Relaxed point defects in CaKBr3 (Cmcm)

Each is one defect in a periodic cell, named by the atoms that it adds and removes. Nearby atoms may have rearranged, and its site needn't be the most stable one. Unless it was free, the lattice is the bulk crystal's, which may come from another functional.

One interstitial H atom (Br30Ca10HK10, charge +1), loosely relaxed in r2SCAN:
51
Lattice="0 0 10.743 -10.6479 -7.0719 0 10.6479 -7.0719 0" pbc="T T T"
Ca 2.174 -7.086 -0.001
Br -2.117 -12.202 0.621
Br 2.12 -12.243 0.645
Br -4.257 -5.174 0.551
Br 0.034 -5.176 0.555
Br 4.296 -5.177 0.643
K 4.298 -10.609 2.684
K -4.259 -10.466 2.684
K 0.016 -10.483 2.684
Br -6.489 -8.066 2.682
Br 2.234 -8.076 2.684
Br 6.815 -8.088 2.687
Br -2.115 -7.977 2.682
H 8.594 -7.951 2.682
K -2.116 -3.925 2.682
K 2.132 -3.559 2.685
Br -0.34 -0.981 2.686
Br -2.117 -12.203 4.746
Br 2.121 -12.243 4.722
Br 4.296 -5.178 4.726
Br -4.256 -5.174 4.815
Br 0.034 -5.175 4.811
Ca -6.403 -7.072 5.37
Ca -2.113 -7.103 5.4
Ca 2.174 -7.085 5.367
Ca 0.002 -14.05 5.493
Ca 6.424 -7 5.454
Br -4.279 -8.983 5.94
Br 0.04 -8.988 5.944
Br 4.356 -8.973 5.909
Br 2.061 -1.89 5.914
Br -2.094 -1.847 6.011
Br 0.008 -12.92 8.054
K -2.139 -10.496 8.056
K 2.211 -10.538 8.055
Br -6.44 -6.078 8.054
Br -2.11 -6.093 8.054
Br 2.206 -6.097 8.055
Br 6.412 -5.92 8.056
K -4.239 -3.617 8.054
K 0.025 -3.633 8.056
K 4.221 -3.503 8.054
Br -2.096 -1.848 10.1
Br -4.28 -8.982 10.168
Br 0.04 -8.987 10.165
Br 4.356 -8.973 10.203
Br 2.059 -1.89 10.196
Ca -0.001 -14.049 10.617
Ca -6.404 -7.072 10.738
Ca -2.114 -7.103 10.708
Ca 6.423 -7 10.659
